Relaxed crystal structures

CaAl12O19 (P63/mmc), relaxed in HSE06:
{"group": "P6_3/mmc", "cell": {"a": 5.558, "c": 21.792}, "sites": [["Ca", "2d", "2/3", "1/3", 0.25], ["Al", "2a", 0, 0, 0], ["Al", "2b", 0, 0, 0.25], ["Al", "4f", "1/3", "2/3", 0.0284], ["Al", "4f", "1/3", "2/3", 0.1911], ["Al", "12k", 0.1683, 0.3366, 0.8906], ["O", "4e", 0, 0, 0.15], ["O", "4f", "2/3", "1/3", 0.0545], ["O", "6h", 0.1815, 0.363, 0.25], ["O", "12k", 0.155, 0.31, 0.0523], ["O", "12k", 0.5034, 0.0068, 0.1493]]}

Al2O3 (P-31c), relaxed in HSE06:
{"group": "P-31c", "cell": {"a": 4.733, "c": 8.819}, "sites": [["Al", "2a", 0, 0, 0.25], ["Al", "2c", "1/3", "2/3", 0.25], ["Al", "4f", "1/3", "2/3", 0.9634], ["O", "12i", 0.3269, 0.9763, 0.1249]]}
